Relaxed structures from a DFT study of Al (Fm-3m); under a constant hydrostatic pressure of 8 GPa, in shear on (111) along [11-2]

They can include metastable forms, forms that only their symmetry keeps from distorting, and reference structures, such as a clean host or a free molecule. Many lattices were held, and may come from another functional.

The crystal (Al), relaxed in r2SCAN with the lattice free, under a hydrostatic pressure of 8 GPa:
{"group": "Fm-3m", "cell": {"a": 3.892}, "sites": [["Al", "4a", 0, 0, 0]]}

The crystal (Al), relaxed in r2SCAN with its shear strain held at 1.4% and its other strains free, under a hydrostatic pressure of 8 GPa:
{"group": "C2/m", "cell": {"a": 4.747, "b": 2.755, "c": 2.77, "beta": 125.51}, "sites": [["Al", "2a", 0, 0, 0]]}

The crystal (Al), relaxed in r2SCAN with its shear strain held at 3.5% and its other strains free, under a hydrostatic pressure of 8 GPa:
{"group": "C2/m", "cell": {"a": 4.721, "b": 2.758, "c": 2.798, "beta": 125.91}, "sites": [["Al", "2a", 0, 0, 0]]}

The crystal (Al), relaxed in r2SCAN with its shear strain held at 7% and its other strains free, under a hydrostatic pressure of 8 GPa:
{"group": "C2/m", "cell": {"a": 4.687, "b": 2.762, "c": 2.848, "beta": 126.73}, "sites": [["Al", "2a", 0, 0, 0]]}

The crystal (Al), relaxed in r2SCAN with its shear strain held at 10.5% and its other strains free, under a hydrostatic pressure of 8 GPa:
{"group": "C2/m", "cell": {"a": 4.666, "b": 2.766, "c": 2.902, "beta": 127.67}, "sites": [["Al", "2a", 0, 0, 0]]}

The crystal (Al), relaxed in r2SCAN with its shear strain held at 14% and its other strains free, under a hydrostatic pressure of 8 GPa:
{"group": "C2/m", "cell": {"a": 4.655, "b": 2.767, "c": 2.958, "beta": 128.72}, "sites": [["Al", "2a", 0, 0, 0]]}

The crystal (Al), relaxed in r2SCAN with its shear strain held at 21% and its other strains free, under a hydrostatic pressure of 8 GPa:
{"group": "C2/m", "cell": {"a": 4.657, "b": 2.757, "c": 3.079, "beta": 130.89}, "sites": [["Al", "2a", 0, 0, 0]]}

The crystal (Al), relaxed in r2SCAN with its shear strain held at 24.5% and its other strains free, under a hydrostatic pressure of 8 GPa:
{"group": "C2/m", "cell": {"a": 4.661, "b": 2.755, "c": 3.137, "beta": 131.99}, "sites": [["Al", "2a", 0, 0, 0]]}

The crystal (Al), relaxed in r2SCAN with its shear strain held at 17.5% and its other strains free, under a hydrostatic pressure of 8 GPa:
{"group": "C2/m", "cell": {"a": 4.653, "b": 2.763, "c": 3.018, "beta": 129.8}, "sites": [["Al", "2a", 0, 0, 0]]}

The crystal (Al), relaxed in PBEsol with the lattice free, under a hydrostatic pressure of 8 GPa:
{"group": "Fm-3m", "cell": {"a": 3.909}, "sites": [["Al", "4a", 0, 0, 0]]}

The crystal (Al), relaxed in PBEsol with its shear strain held at 1.4% and its other strains free, under a hydrostatic pressure of 8 GPa:
{"group": "C2/m", "cell": {"a": 4.767, "b": 2.766, "c": 2.782, "beta": 125.5}, "sites": [["Al", "2a", 0, 0, 0]]}

The crystal (Al), relaxed in PBEsol with its shear strain held at 3.5% and its other strains free, under a hydrostatic pressure of 8 GPa:
{"group": "C2/m", "cell": {"a": 4.741, "b": 2.77, "c": 2.81, "beta": 125.93}, "sites": [["Al", "2a", 0, 0, 0]]}

The crystal (Al), relaxed in PBEsol with its shear strain held at 7% and its other strains free, under a hydrostatic pressure of 8 GPa:
{"group": "C2/m", "cell": {"a": 4.708, "b": 2.776, "c": 2.861, "beta": 126.74}, "sites": [["Al", "2a", 0, 0, 0]]}

The crystal (Al), relaxed in PBEsol with its shear strain held at 10.5% and its other strains free, under a hydrostatic pressure of 8 GPa:
{"group": "C2/m", "cell": {"a": 4.688, "b": 2.778, "c": 2.915, "beta": 127.69}, "sites": [["Al", "2a", 0, 0, 0]]}

The crystal (Al), relaxed in PBEsol with its shear strain held at 14% and its other strains free, under a hydrostatic pressure of 8 GPa:
{"group": "C2/m", "cell": {"a": 4.679, "b": 2.777, "c": 2.973, "beta": 128.72}, "sites": [["Al", "2a", 0, 0, 0]]}

The crystal (Al), relaxed in PBEsol with its shear strain held at 17.5% and its other strains free, under a hydrostatic pressure of 8 GPa:
{"group": "C2/m", "cell": {"a": 4.682, "b": 2.769, "c": 3.036, "beta": 129.78}, "sites": [["Al", "2a", 0, 0, 0]]}

The crystal (Al), relaxed in PBEsol with its shear strain held at 21% and its other strains free, under a hydrostatic pressure of 8 GPa:
{"group": "C2/m", "cell": {"a": 4.69, "b": 2.761, "c": 3.099, "beta": 130.86}, "sites": [["Al", "2a", 0, 0, 0]]}

The crystal (Al), relaxed in PBEsol with its shear strain held at 24.5% and its other strains free, under a hydrostatic pressure of 8 GPa:
{"group": "C2/m", "cell": {"a": 4.698, "b": 2.755, "c": 3.161, "beta": 131.95}, "sites": [["Al", "2a", 0, 0, 0]]}

The crystal (Al), relaxed in PBEsol with its shear strain held at 18.83% and its other strains free, under a hydrostatic pressure of 8 GPa:
{"group": "C2/m", "cell": {"a": 4.684, "b": 2.766, "c": 3.06, "beta": 130.19}, "sites": [["Al", "2a", 0, 0, 0]]}

The crystal (Al), relaxed in RPBE with the lattice free, under a hydrostatic pressure of 8 GPa:
{"group": "Fm-3m", "cell": {"a": 3.947}, "sites": [["Al", "4a", 0, 0, 0]]}

The crystal (Al), relaxed in RPBE with its shear strain held at 1.4% and its other strains free, under a hydrostatic pressure of 8 GPa:
{"group": "C2/m", "cell": {"a": 4.813, "b": 2.793, "c": 2.809, "beta": 125.5}, "sites": [["Al", "2a", 0, 0, 0]]}

The crystal (Al), relaxed in RPBE with its shear strain held at 3.5% and its other strains free, under a hydrostatic pressure of 8 GPa:
{"group": "C2/m", "cell": {"a": 4.787, "b": 2.797, "c": 2.838, "beta": 125.91}, "sites": [["Al", "2a", 0, 0, 0]]}

The crystal (Al), relaxed in RPBE with its shear strain held at 7% and its other strains free, under a hydrostatic pressure of 8 GPa:
{"group": "C2/m", "cell": {"a": 4.754, "b": 2.801, "c": 2.889, "beta": 126.73}, "sites": [["Al", "2a", 0, 0, 0]]}

The crystal (Al), relaxed in RPBE with its shear strain held at 10.5% and its other strains free, under a hydrostatic pressure of 8 GPa:
{"group": "C2/m", "cell": {"a": 4.734, "b": 2.804, "c": 2.944, "beta": 127.68}, "sites": [["Al", "2a", 0, 0, 0]]}

The crystal (Al), relaxed in RPBE with its shear strain held at 14% and its other strains free, under a hydrostatic pressure of 8 GPa:
{"group": "C2/m", "cell": {"a": 4.726, "b": 2.801, "c": 3.004, "beta": 128.7}, "sites": [["Al", "2a", 0, 0, 0]]}

The crystal (Al), relaxed in RPBE with its shear strain held at 17.5% and its other strains free, under a hydrostatic pressure of 8 GPa:
{"group": "C2/m", "cell": {"a": 4.73, "b": 2.792, "c": 3.067, "beta": 129.76}, "sites": [["Al", "2a", 0, 0, 0]]}

The crystal (Al), relaxed in RPBE with its shear strain held at 21% and its other strains free, under a hydrostatic pressure of 8 GPa:
{"group": "C2/m", "cell": {"a": 4.74, "b": 2.782, "c": 3.132, "beta": 130.84}, "sites": [["Al", "2a", 0, 0, 0]]}

The crystal (Al), relaxed in RPBE with its shear strain held at 24.5% and its other strains free, under a hydrostatic pressure of 8 GPa:
{"group": "C2/m", "cell": {"a": 4.75, "b": 2.775, "c": 3.195, "beta": 131.93}, "sites": [["Al", "2a", 0, 0, 0]]}

The crystal (Al), relaxed in RPBE with its shear strain held at 18.97% and its other strains free, under a hydrostatic pressure of 8 GPa:
{"group": "C2/m", "cell": {"a": 4.734, "b": 2.788, "c": 3.095, "beta": 130.21}, "sites": [["Al", "2a", 0, 0, 0]]}
